Relaxed surfaces of NiAs2O6 (P-31m)

Miller indices refer to the conventional cell with roughly a = 4.8 Å, c = 4.4 Å. A slab's termination, or an adsorbate's site, needn't be the most stable one. Unless it was free, the lattice is the bulk crystal's, which may come from another functional.

A (10-12) slab with H2O added as an adsorbate (As32H2Ni16O97), relaxed in r2SCAN+U with the first 44 atoms held:
147
Lattice="9.5486 0 0 0 18.7798 0 0 0 21.6296" pbc="T T F"
O 2.798 8.195 5.665
O 7.572 8.194 5.665
O 2.798 17.584 5.665
O 7.572 17.584 5.665
O 2.01 1.776 5.909
O 6.783 1.776 5.91
O 2.01 11.166 5.909
O 6.783 11.165 5.909
O 0.865 6.499 6.313
O 5.639 6.498 6.313
O 0.864 15.888 6.314
O 5.639 15.888 6.313
As 2.69 0.369 6.503
As 7.464 0.369 6.503
As 2.691 9.759 6.503
As 7.465 9.758 6.503
Ni 2.377 3.55 6.794
Ni 7.151 3.549 6.794
O 3.232 5.502 6.766
O 8.007 5.503 6.766
Ni 2.377 12.939 6.794
Ni 7.15 12.937 6.794
O 3.232 14.892 6.766
O 8.006 14.893 6.766
O 4.196 0.707 7.07
O 8.971 0.707 7.069
As 2.32 7.145 7.119
As 7.094 7.145 7.119
O 4.197 10.096 7.07
O 8.971 10.097 7.069
As 2.32 16.535 7.119
As 7.094 16.535 7.119
O 0.605 4.099 7.541
O 5.379 4.099 7.541
O 0.605 13.489 7.541
O 5.379 13.489 7.541
As 4.749 5.89 7.745
As 9.523 5.891 7.745
O 1.723 8.847 7.695
O 6.498 8.847 7.695
As 4.749 15.281 7.745
As 9.523 15.281 7.745
O 1.723 18.236 7.695
O 6.497 18.237 7.695
O 3.862 7.431 8.091
O 8.641 7.432 8.091
O 3.864 16.822 8.088
O 8.638 16.823 8.086
O 3.246 2.836 8.429
O 8.013 2.846 8.43
O 3.227 12.217 8.425
O 8.009 12.229 8.412
O 1.495 6.436 8.633
O 6.283 6.427 8.626
O 1.498 15.827 8.619
O 6.27 15.828 8.62
Ni 4.805 9.322 8.745
Ni 0.033 18.706 8.738
Ni 4.806 18.711 8.741
Ni 0.031 9.319 8.755
O 0.892 1.862 9.008
O 5.67 1.875 9.008
O 0.884 11.246 9.007
O 5.655 11.262 8.983
As 0.004 12.856 9.15
As 4.77 12.856 9.149
As 0.013 3.469 9.168
As 4.789 3.482 9.169
O 4.093 5.142 9.297
O 8.895 5.15 9.326
O 4.086 14.526 9.283
O 8.867 14.528 9.283
O 3.082 0.587 9.811
O 7.841 0.596 9.834
O 3.055 9.983 9.846
O 7.805 10.004 9.793
As 7.141 11.681 9.942
As 2.392 2.265 9.957
As 7.154 2.273 9.97
As 2.372 11.66 9.968
O 1.506 3.877 10.121
O 1.489 13.266 10.115
O 6.26 13.278 10.104
O 6.284 3.884 10.152
Ni 2.314 5.827 10.449
Ni 2.35 15.18 10.375
Ni 7.123 15.186 10.381
Ni 7.21 5.801 10.495
O 0.894 8.64 10.542
O 5.652 8.69 10.503
O 0.884 18.056 10.482
O 5.652 18.057 10.491
O 3.93 2.9 10.701
O 8.684 2.907 10.701
O 3.918 12.299 10.69
O 8.684 12.316 10.677
O 3.295 17.064 11.021
O 8.063 17.055 11.004
O 3.289 7.695 11.086
O 8.076 7.733 11.08
As 2.405 9.249 11.404
As 7.17 9.289 11.358
O 0.656 15.65 11.43
O 5.428 15.656 11.44
As 2.416 18.607 11.351
As 7.169 18.592 11.353
O 5.484 6.291 11.459
O 6.517 11.057 11.546
O 1.803 1.586 11.554
O 6.556 1.615 11.584
O 1.776 11.045 11.579
O 0.673 6.331 11.852
As 4.852 8.005 12.023
As 0.065 17.342 11.981
As 4.83 17.356 12.006
O 3.004 5.034 12.075
As 0.013 8.097 12.09
O 2.953 14.411 12.064
O 7.729 14.408 12.069
Ni 9.535 1.98 12.238
O 8.693 9.793 12.236
O 3.93 0.211 12.347
O 8.683 0.169 12.348
Ni 4.792 2.18 12.33
O 7.827 5.123 12.304
Ni 4.768 11.587 12.331
Ni 9.548 11.627 12.315
O 3.928 9.643 12.367
As 4.511 5.377 12.638
As 4.457 14.75 12.632
As 9.232 14.754 12.635
O 6.291 8.698 12.809
O 1.516 18.003 12.784
O 6.295 17.991 12.797
As 9.375 5.129 12.87
O 1.504 8.741 12.858
O 0.564 3.627 12.957
O 5.172 3.958 13.228
O 5.139 13.348 13.233
O 0.379 13.365 13.242
O 4.392 6.944 13.48
O 4.346 16.318 13.464
O 9.127 16.323 13.452
O 8.784 7.629 13.594
H 9.437 7.609 14.307
O 0.104 5.534 14.554
H 0.595 4.768 14.884

A (10-12) slab with H2O added as an adsorbate (As32H2Ni16O97, net moment 2 μB), relaxed in r2SCAN+U with the first 44 atoms held:
147
Lattice="9.5486 0 0 0 18.7798 0 0 0 21.6296" pbc="T T F"
O 2.798 8.195 5.665
O 7.572 8.194 5.665
O 2.798 17.584 5.665
O 7.572 17.584 5.665
O 2.01 1.776 5.909
O 6.783 1.776 5.91
O 2.01 11.166 5.909
O 6.783 11.165 5.909
O 0.865 6.499 6.313
O 5.639 6.498 6.313
O 0.864 15.888 6.314
O 5.639 15.888 6.313
As 2.69 0.369 6.503
As 7.464 0.369 6.503
As 2.691 9.759 6.503
As 7.465 9.758 6.503
Ni 2.377 3.55 6.794
Ni 7.151 3.549 6.794
O 3.232 5.502 6.766
O 8.007 5.503 6.766
Ni 2.377 12.939 6.794
Ni 7.15 12.937 6.794
O 3.232 14.892 6.766
O 8.006 14.893 6.766
O 4.196 0.707 7.07
O 8.971 0.707 7.069
As 2.32 7.145 7.119
As 7.094 7.145 7.119
O 4.197 10.096 7.07
O 8.971 10.097 7.069
As 2.32 16.535 7.119
As 7.094 16.535 7.119
O 0.605 4.099 7.541
O 5.379 4.099 7.541
O 0.605 13.489 7.541
O 5.379 13.489 7.541
As 4.749 5.89 7.745
As 9.523 5.891 7.745
O 1.723 8.847 7.695
O 6.498 8.847 7.695
As 4.749 15.281 7.745
As 9.523 15.281 7.745
O 1.723 18.236 7.695
O 6.497 18.237 7.695
O 3.863 7.429 8.091
O 8.638 7.432 8.088
O 3.864 16.823 8.089
O 8.637 16.821 8.092
O 3.233 2.835 8.434
O 8.008 2.837 8.434
O 3.236 12.226 8.43
O 8.024 12.229 8.46
O 1.497 6.438 8.621
O 6.272 6.437 8.62
O 1.497 15.833 8.622
O 6.271 15.833 8.619
Ni 0.035 9.334 8.75
Ni 4.806 9.328 8.746
Ni 0.035 18.721 8.75
Ni 4.808 18.718 8.75
O 0.888 1.869 9.016
O 5.663 1.868 9.013
O 0.892 11.252 9.022
O 5.674 11.263 8.999
As 0.005 3.472 9.16
As 4.779 3.47 9.159
As 0.021 12.856 9.184
As 4.783 12.857 9.155
O 4.093 5.139 9.289
O 8.869 5.142 9.291
O 4.096 14.531 9.286
O 8.874 14.528 9.301
O 7.832 0.617 9.849
O 3.097 9.977 9.807
O 7.818 9.998 9.827
O 3.06 0.616 9.853
As 2.376 2.288 9.979
As 7.15 2.287 9.977
As 2.395 11.653 9.979
As 7.149 11.673 9.986
O 1.491 3.889 10.126
O 6.266 3.887 10.125
O 1.503 13.269 10.13
O 6.268 13.279 10.123
Ni 2.348 5.815 10.389
Ni 7.119 5.815 10.386
Ni 2.341 15.195 10.384
Ni 7.104 15.202 10.368
O 0.9 8.697 10.507
O 5.643 8.677 10.503
O 0.881 18.105 10.518
O 5.652 18.095 10.517
O 3.922 2.92 10.705
O 8.695 2.922 10.705
O 3.939 12.311 10.692
O 8.686 12.288 10.761
O 8.066 7.701 11.012
O 8.063 17.113 11.046
O 3.274 7.703 11.077
O 3.285 17.104 11.054
O 0.667 6.308 11.448
O 5.422 6.281 11.444
As 7.16 9.234 11.358
As 2.424 9.278 11.375
O 0.646 15.7 11.437
O 5.417 15.688 11.434
As 2.406 18.648 11.396
As 7.174 18.648 11.392
O 1.777 1.661 11.601
O 6.547 1.656 11.598
O 1.865 11.017 11.572
O 6.521 11.021 11.579
As 0.054 8.015 11.986
As 4.831 7.982 12.024
As 0.056 17.408 12.016
As 4.831 17.387 12.019
O 2.954 5.036 12.074
O 7.734 5.052 12.068
O 2.946 14.439 12.075
O 7.694 14.461 12.064
Ni 0.006 2.221 12.344
Ni 4.775 2.2 12.344
O 8.663 9.647 12.312
Ni 4.775 11.587 12.33
O 3.921 0.252 12.377
O 8.693 0.261 12.374
O 3.942 9.621 12.382
Ni 9.301 11.647 12.472
As 4.461 5.371 12.64
As 9.238 5.402 12.634
As 4.458 14.773 12.629
As 9.203 14.802 12.608
O 6.301 8.615 12.806
O 1.489 8.701 12.83
O 1.511 18.043 12.827
O 6.287 18.034 12.824
O 0.37 3.996 13.234
O 5.144 3.966 13.234
O 0.337 13.38 13.175
O 5.13 13.364 13.23
O 4.36 6.932 13.484
O 9.121 6.978 13.455
O 4.359 16.335 13.474
O 9.118 16.351 13.469
H 0.902 10.171 13.908
O 0.411 11.002 14.109
H 1.031 11.665 14.443

A (10-12) slab with H2O added as an adsorbate (As32H2Ni16O97), relaxed in r2SCAN+U with the first 44 atoms held:
147
Lattice="9.5486 0 0 0 18.7798 0 0 0 21.6296" pbc="T T F"
O 2.798 8.195 5.665
O 7.572 8.194 5.665
O 2.798 17.584 5.665
O 7.572 17.584 5.665
O 2.01 1.776 5.909
O 6.783 1.776 5.91
O 2.01 11.166 5.909
O 6.783 11.165 5.909
O 0.865 6.499 6.313
O 5.639 6.498 6.313
O 0.864 15.888 6.314
O 5.639 15.888 6.313
As 2.69 0.369 6.503
As 7.464 0.369 6.503
As 2.691 9.759 6.503
As 7.465 9.758 6.503
Ni 2.377 3.55 6.794
Ni 7.151 3.549 6.794
O 3.232 5.502 6.766
O 8.007 5.503 6.766
Ni 2.377 12.939 6.794
Ni 7.15 12.937 6.794
O 3.232 14.892 6.766
O 8.006 14.893 6.766
O 4.196 0.707 7.07
O 8.971 0.707 7.069
As 2.32 7.145 7.119
As 7.094 7.145 7.119
O 4.197 10.096 7.07
O 8.971 10.097 7.069
As 2.32 16.535 7.119
As 7.094 16.535 7.119
O 0.605 4.099 7.541
O 5.379 4.099 7.541
O 0.605 13.489 7.541
O 5.379 13.489 7.541
As 4.749 5.89 7.745
As 9.523 5.891 7.745
O 1.723 8.847 7.695
O 6.498 8.847 7.695
As 4.749 15.281 7.745
As 9.523 15.281 7.745
O 1.723 18.236 7.695
O 6.497 18.237 7.695
O 3.863 7.431 8.09
O 8.638 7.432 8.087
O 3.864 16.822 8.09
O 8.638 16.822 8.089
O 3.234 2.835 8.432
O 8.009 2.836 8.432
O 3.239 12.224 8.432
O 8.011 12.226 8.443
O 1.497 6.44 8.621
O 6.271 6.439 8.621
O 1.497 15.832 8.622
O 6.273 15.83 8.621
Ni 0.032 9.33 8.749
Ni 4.808 9.329 8.748
Ni 0.036 18.72 8.749
Ni 4.809 18.718 8.749
O 0.891 1.868 9.012
O 5.664 1.868 9.01
O 0.893 11.257 9.006
O 5.671 11.257 9.018
As 0.005 3.469 9.158
As 4.779 3.469 9.158
As 0.006 12.858 9.173
As 4.787 12.856 9.162
O 4.093 5.139 9.288
O 8.868 5.14 9.288
O 4.098 14.528 9.29
O 8.872 14.532 9.295
O 3.067 0.616 9.849
O 7.833 0.616 9.844
O 3.065 9.993 9.839
O 7.83 9.989 9.841
As 2.378 2.286 9.976
As 7.15 2.286 9.974
As 2.378 11.67 9.971
As 7.164 11.67 9.991
O 1.492 3.887 10.122
O 6.266 3.887 10.122
O 1.498 13.275 10.125
O 6.271 13.273 10.136
Ni 2.343 5.806 10.384
Ni 7.117 5.81 10.387
Ni 2.344 15.205 10.387
Ni 7.129 15.202 10.386
O 0.883 8.685 10.513
O 5.638 8.689 10.509
O 0.888 18.109 10.515
O 5.657 18.093 10.514
O 3.924 2.921 10.702
O 8.697 2.918 10.702
O 3.924 12.302 10.702
O 8.71 12.292 10.723
O 8.047 7.673 11.011
O 8.07 17.114 11.04
O 3.274 7.703 11.057
O 3.293 17.103 11.052
O 0.653 6.284 11.444
O 5.417 6.284 11.445
As 7.169 9.221 11.372
As 2.4 9.255 11.38
O 5.438 15.686 11.441
As 2.413 18.649 11.393
As 7.179 18.646 11.386
O 0.665 15.715 11.452
O 1.783 1.661 11.596
O 6.549 1.655 11.593
O 1.781 11.035 11.579
O 6.552 11.021 11.598
As 0.035 7.979 11.996
As 4.821 7.984 12.018
As 0.062 17.413 12.014
As 4.839 17.387 12.018
O 2.947 5.036 12.071
O 7.725 5.032 12.072
O 2.965 14.434 12.065
O 7.748 14.45 12.072
Ni 0.005 2.201 12.34
Ni 4.778 2.2 12.342
Ni 4.791 11.589 12.328
O 3.929 0.253 12.373
O 8.696 0.266 12.365
O 3.912 9.633 12.377
O 8.671 9.574 12.352
Ni 0.021 11.608 12.452
As 4.453 5.373 12.638
As 9.231 5.371 12.636
As 4.471 14.772 12.628
As 9.243 14.819 12.652
O 1.498 8.643 12.825
O 6.281 8.618 12.812
O 6.294 18.036 12.821
O 1.518 18.056 12.824
O 0.37 3.971 13.234
O 5.136 3.97 13.236
O 5.143 13.361 13.229
O 0.398 13.457 13.289
O 4.342 6.937 13.477
O 9.118 6.94 13.464
O 4.364 16.334 13.472
O 9.118 16.39 13.469
H 1.053 10.033 14.067
O 0.621 10.896 14.23
H 1.251 11.484 14.663

A (10-12) slab with NH3 added as an adsorbate (As32H3NNi16O96), relaxed in r2SCAN+U with the first 44 atoms held:
148
Lattice="9.5486 0 0 0 18.7798 0 0 0 21.6296" pbc="T T F"
O 2.798 8.195 5.665
O 7.572 8.194 5.665
O 2.798 17.584 5.665
O 7.572 17.584 5.665
O 2.01 1.776 5.909
O 6.783 1.776 5.91
O 2.01 11.166 5.909
O 6.783 11.165 5.909
O 0.865 6.499 6.313
O 5.639 6.498 6.313
O 0.864 15.888 6.314
O 5.639 15.888 6.313
As 2.69 0.369 6.503
As 7.464 0.369 6.503
As 2.691 9.759 6.503
As 7.465 9.758 6.503
Ni 2.377 3.55 6.794
Ni 7.151 3.549 6.794
O 3.232 5.502 6.766
O 8.007 5.503 6.766
Ni 2.377 12.939 6.794
Ni 7.15 12.937 6.794
O 3.232 14.892 6.766
O 8.006 14.893 6.766
O 4.196 0.707 7.07
O 8.971 0.707 7.069
As 2.32 7.145 7.119
As 7.094 7.145 7.119
O 4.197 10.096 7.07
O 8.971 10.097 7.069
As 2.32 16.535 7.119
As 7.094 16.535 7.119
O 0.605 4.099 7.541
O 5.379 4.099 7.541
O 0.605 13.489 7.541
O 5.379 13.489 7.541
As 4.749 5.89 7.745
As 9.523 5.891 7.745
O 1.723 8.847 7.695
O 6.498 8.847 7.695
As 4.749 15.281 7.745
As 9.523 15.281 7.745
O 1.723 18.236 7.695
O 6.497 18.237 7.695
O 3.864 7.432 8.09
O 8.638 7.432 8.09
O 3.863 16.822 8.087
O 8.638 16.823 8.089
O 3.233 2.836 8.431
O 8.007 2.832 8.433
O 3.236 12.227 8.432
O 8.011 12.221 8.432
O 1.497 6.44 8.621
O 6.272 6.439 8.621
O 1.499 15.832 8.619
O 6.267 15.827 8.628
Ni 0.037 9.329 8.75
Ni 4.81 9.329 8.75
Ni 0.034 18.715 8.749
Ni 4.808 18.711 8.752
O 0.888 1.866 9.01
O 5.662 1.862 9.012
O 0.89 11.256 9.013
O 5.664 11.255 9.014
As 0.003 3.467 9.158
As 4.779 3.467 9.158
As 0.006 12.865 9.159
As 4.78 12.864 9.164
O 4.095 5.139 9.289
O 8.867 5.139 9.289
O 4.102 14.535 9.291
O 8.864 14.528 9.289
O 3.061 0.613 9.838
O 3.064 10.002 9.849
O 7.843 9.997 9.844
O 7.835 0.604 9.851
As 2.375 2.281 9.974
As 7.15 2.276 9.977
As 2.378 11.676 9.973
As 7.155 11.67 9.97
O 1.49 3.885 10.123
O 6.267 3.881 10.124
O 1.493 13.276 10.124
O 6.269 13.27 10.126
Ni 2.35 5.808 10.383
Ni 7.122 5.806 10.383
Ni 2.371 15.214 10.375
Ni 7.055 15.198 10.446
O 0.89 8.701 10.518
O 5.663 8.696 10.514
O 0.885 18.096 10.515
O 5.666 18.057 10.514
O 3.92 2.918 10.7
O 8.694 2.914 10.703
O 3.918 12.311 10.699
O 8.7 12.305 10.703
O 3.296 7.706 11.047
O 8.073 7.707 11.049
O 3.292 17.098 11.036
O 8.063 17.09 11.065
O 0.663 6.293 11.442
O 5.436 6.29 11.441
As 2.415 9.25 11.391
As 7.186 9.247 11.386
O 0.656 15.69 11.425
As 2.423 18.638 11.387
As 7.172 18.633 11.396
O 6.546 1.646 11.593
O 1.777 1.652 11.591
O 1.782 11.043 11.599
O 6.564 11.034 11.59
O 5.391 15.648 11.591
As 0.069 7.994 12.017
As 4.84 7.993 12.016
As 4.843 17.343 12.021
As 0.066 17.395 12.009
O 2.959 5.046 12.069
O 7.736 5.045 12.069
O 2.917 14.449 12.054
O 7.752 14.403 12.089
Ni 0.008 2.197 12.334
Ni 4.769 2.186 12.334
Ni 0.009 11.584 12.329
Ni 4.805 11.608 12.317
O 8.7 0.248 12.372
O 3.928 0.258 12.352
O 3.93 9.635 12.371
O 8.703 9.639 12.371
As 4.468 5.377 12.631
As 9.243 5.38 12.632
As 9.259 14.776 12.619
O 1.522 8.643 12.825
O 6.298 8.639 12.821
O 1.523 18.03 12.821
O 6.288 18.041 12.828
As 4.315 14.766 12.873
O 0.372 3.973 13.229
O 5.144 3.968 13.226
O 5.159 13.328 13.204
O 0.415 13.382 13.25
O 4.364 6.942 13.473
O 9.139 6.945 13.473
O 9.163 16.326 13.479
O 4.282 16.456 13.512
H 2.395 13.941 14.379
N 3.225 14.447 14.688
H 2.944 15.344 15.069
H 3.731 13.912 15.382

A (10-12) slab with NH3 added as an adsorbate (As32H3NNi16O96, net moment 2 μB), relaxed in r2SCAN+U with the first 44 atoms held:
148
Lattice="9.5486 0 0 0 18.7798 0 0 0 21.6296" pbc="T T F"
O 2.798 8.195 5.665
O 7.572 8.194 5.665
O 2.798 17.584 5.665
O 7.572 17.584 5.665
O 2.01 1.776 5.909
O 6.783 1.776 5.91
O 2.01 11.166 5.909
O 6.783 11.165 5.909
O 0.865 6.499 6.313
O 5.639 6.498 6.313
O 0.864 15.888 6.314
O 5.639 15.888 6.313
As 2.69 0.369 6.503
As 7.464 0.369 6.503
As 2.691 9.759 6.503
As 7.465 9.758 6.503
Ni 2.377 3.55 6.794
Ni 7.151 3.549 6.794
O 3.232 5.502 6.766
O 8.007 5.503 6.766
Ni 2.377 12.939 6.794
Ni 7.15 12.937 6.794
O 3.232 14.892 6.766
O 8.006 14.893 6.766
O 4.196 0.707 7.07
O 8.971 0.707 7.069
As 2.32 7.145 7.119
As 7.094 7.145 7.119
O 4.197 10.096 7.07
O 8.971 10.097 7.069
As 2.32 16.535 7.119
As 7.094 16.535 7.119
O 0.605 4.099 7.541
O 5.379 4.099 7.541
O 0.605 13.489 7.541
O 5.379 13.489 7.541
As 4.749 5.89 7.745
As 9.523 5.891 7.745
O 1.723 8.847 7.695
O 6.498 8.847 7.695
As 4.749 15.281 7.745
As 9.523 15.281 7.745
O 1.723 18.236 7.695
O 6.497 18.237 7.695
O 3.863 7.429 8.09
O 8.638 7.431 8.088
O 3.864 16.823 8.089
O 8.637 16.822 8.091
O 3.233 2.835 8.434
O 8.008 2.836 8.434
O 3.237 12.226 8.431
O 8.022 12.23 8.459
O 1.498 6.437 8.621
O 6.271 6.437 8.621
O 1.497 15.834 8.623
O 6.27 15.834 8.619
Ni 0.035 9.335 8.749
Ni 4.809 9.33 8.746
Ni 0.034 18.721 8.749
Ni 4.807 18.718 8.749
O 0.889 1.869 9.015
O 5.662 1.869 9.012
O 0.893 11.253 9.02
O 5.676 11.263 9.007
As 0.005 3.471 9.159
As 4.778 3.47 9.158
As 0.019 12.856 9.188
As 4.783 12.855 9.156
O 4.094 5.139 9.289
O 8.868 5.14 9.289
O 4.096 14.531 9.287
O 8.875 14.532 9.3
O 7.83 0.619 9.848
O 3.098 9.976 9.805
O 7.825 10.001 9.835
O 3.061 0.617 9.853
As 2.376 2.289 9.978
As 7.149 2.289 9.976
As 2.392 11.651 9.98
As 7.157 11.678 9.992
O 1.491 3.889 10.125
O 6.266 3.888 10.125
O 1.504 13.269 10.132
O 6.267 13.281 10.126
Ni 2.35 5.813 10.385
Ni 7.12 5.812 10.384
Ni 2.339 15.193 10.385
Ni 7.102 15.204 10.364
O 0.897 8.691 10.497
O 5.652 8.679 10.504
O 0.881 18.111 10.519
O 5.649 18.096 10.517
O 3.922 2.921 10.704
O 8.695 2.922 10.704
O 3.936 12.311 10.694
O 8.694 12.294 10.759
O 8.067 7.699 11.014
O 8.062 17.119 11.042
O 3.287 7.7 11.056
O 3.282 17.106 11.058
O 0.661 6.295 11.437
O 5.428 6.28 11.443
As 7.168 9.235 11.362
As 2.422 9.267 11.366
O 0.643 15.708 11.444
O 5.412 15.689 11.432
As 2.407 18.652 11.397
As 7.17 18.65 11.389
O 1.778 1.663 11.601
O 6.545 1.657 11.596
O 1.858 11.005 11.573
O 6.529 11.024 11.588
As 0.061 8.004 11.98
As 4.834 7.983 12.017
As 0.053 17.419 12.014
As 4.83 17.387 12.019
O 2.955 5.037 12.072
O 7.73 5.048 12.067
O 2.944 14.439 12.076
O 7.686 14.469 12.061
Ni 0.004 2.219 12.341
Ni 4.776 2.202 12.342
O 8.67 9.636 12.328
Ni 4.772 11.582 12.323
O 3.921 0.254 12.379
O 8.69 0.268 12.372
O 3.942 9.616 12.376
Ni 9.307 11.663 12.516
As 4.462 5.372 12.636
As 9.236 5.393 12.629
As 4.456 14.772 12.627
As 9.19 14.82 12.612
O 6.302 8.616 12.808
O 1.509 8.654 12.811
O 6.286 18.035 12.823
O 1.509 18.051 12.828
O 0.368 3.988 13.232
O 5.143 3.966 13.234
O 0.317 13.414 13.215
O 5.128 13.361 13.229
O 4.36 6.933 13.479
O 9.126 6.966 13.454
O 4.361 16.333 13.476
O 9.106 16.37 13.467
H 0.906 10.19 14.032
N 0.358 11.041 14.19
H 0.921 11.765 14.625
H 9.127 10.813 14.802

A (10-12) slab with NH3 added as an adsorbate (As32H3NNi16O96), relaxed in r2SCAN+U with the first 44 atoms held:
148
Lattice="9.5486 0 0 0 18.7798 0 0 0 21.6296" pbc="T T F"
O 2.798 8.195 5.665
O 7.572 8.194 5.665
O 2.798 17.584 5.665
O 7.572 17.584 5.665
O 2.01 1.776 5.909
O 6.783 1.776 5.91
O 2.01 11.166 5.909
O 6.783 11.165 5.909
O 0.865 6.499 6.313
O 5.639 6.498 6.313
O 0.864 15.888 6.314
O 5.639 15.888 6.313
As 2.69 0.369 6.503
As 7.464 0.369 6.503
As 2.691 9.759 6.503
As 7.465 9.758 6.503
Ni 2.377 3.55 6.794
Ni 7.151 3.549 6.794
O 3.232 5.502 6.766
O 8.007 5.503 6.766
Ni 2.377 12.939 6.794
Ni 7.15 12.937 6.794
O 3.232 14.892 6.766
O 8.006 14.893 6.766
O 4.196 0.707 7.07
O 8.971 0.707 7.069
As 2.32 7.145 7.119
As 7.094 7.145 7.119
O 4.197 10.096 7.07
O 8.971 10.097 7.069
As 2.32 16.535 7.119
As 7.094 16.535 7.119
O 0.605 4.099 7.541
O 5.379 4.099 7.541
O 0.605 13.489 7.541
O 5.379 13.489 7.541
As 4.749 5.89 7.745
As 9.523 5.891 7.745
O 1.723 8.847 7.695
O 6.498 8.847 7.695
As 4.749 15.281 7.745
As 9.523 15.281 7.745
O 1.723 18.236 7.695
O 6.497 18.237 7.695
O 3.863 7.431 8.089
O 8.638 7.432 8.086
O 3.864 16.822 8.091
O 8.638 16.823 8.089
O 3.234 2.836 8.431
O 8.009 2.836 8.43
O 3.238 12.224 8.436
O 8.01 12.226 8.448
O 1.497 6.439 8.621
O 6.271 6.438 8.62
O 1.497 15.833 8.622
O 6.272 15.83 8.621
Ni 0.031 9.33 8.748
Ni 4.807 9.329 8.748
Ni 0.036 18.722 8.747
Ni 4.809 18.719 8.748
O 0.891 1.869 9.011
O 5.663 1.869 9.009
O 0.892 11.257 9.011
O 5.672 11.256 9.024
As 0.005 3.47 9.156
As 4.779 3.47 9.156
As 0.005 12.859 9.177
As 4.787 12.855 9.163
O 4.093 5.139 9.287
O 8.867 5.139 9.287
O 4.098 14.528 9.291
O 8.873 14.534 9.297
O 3.069 0.619 9.848
O 7.831 0.619 9.841
O 3.061 9.993 9.841
O 7.833 9.988 9.848
As 2.378 2.289 9.974
As 7.15 2.288 9.972
As 2.376 11.669 9.977
As 7.166 11.669 9.999
O 1.492 3.889 10.12
O 6.266 3.888 10.121
O 1.497 13.276 10.131
O 6.271 13.272 10.141
Ni 2.343 5.807 10.384
Ni 7.117 5.808 10.388
Ni 2.342 15.207 10.388
Ni 7.128 15.202 10.382
O 0.875 8.685 10.505
O 5.638 8.687 10.509
O 0.89 18.119 10.513
O 5.654 18.095 10.514
O 3.924 2.923 10.701
O 8.697 2.919 10.7
O 3.923 12.303 10.704
O 8.714 12.291 10.73
O 3.276 7.699 11.043
O 8.044 7.662 11.005
O 8.07 17.123 11.037
O 3.291 17.106 11.056
O 0.647 6.272 11.438
O 5.415 6.279 11.445
As 2.392 9.247 11.378
As 7.17 9.212 11.373
O 5.436 15.688 11.438
As 2.416 18.655 11.392
As 7.175 18.65 11.383
O 0.664 15.732 11.455
O 1.786 1.666 11.595
O 6.546 1.657 11.59
O 1.78 11.03 11.588
O 6.554 11.016 11.605
As 0.036 7.969 11.99
As 4.816 7.98 12.013
As 0.061 17.431 12.01
As 4.839 17.388 12.018
O 2.942 5.034 12.071
O 7.721 5.023 12.073
O 2.964 14.437 12.066
O 7.745 14.463 12.074
Ni 0.005 2.201 12.337
Ni 4.775 2.201 12.34
Ni 4.786 11.582 12.323
O 3.931 0.257 12.373
O 8.693 0.276 12.363
O 3.908 9.623 12.375
O 8.666 9.551 12.36
Ni 0.035 11.63 12.486
As 4.448 5.371 12.637
As 9.228 5.362 12.633
As 4.472 14.772 12.626
As 9.235 14.846 12.654
O 1.501 8.615 12.81
O 6.275 8.61 12.812
O 6.294 18.038 12.82
O 1.517 18.07 12.823
O 0.368 3.964 13.237
O 5.13 3.969 13.239
O 5.143 13.36 13.227
O 0.394 13.503 13.315
O 4.334 6.935 13.475
O 9.12 6.927 13.462
O 4.366 16.333 13.474
O 9.106 16.418 13.466
H 1.078 10.111 14.226
N 0.54 10.971 14.326
H 1.085 11.675 14.811
H 9.278 10.754 14.896
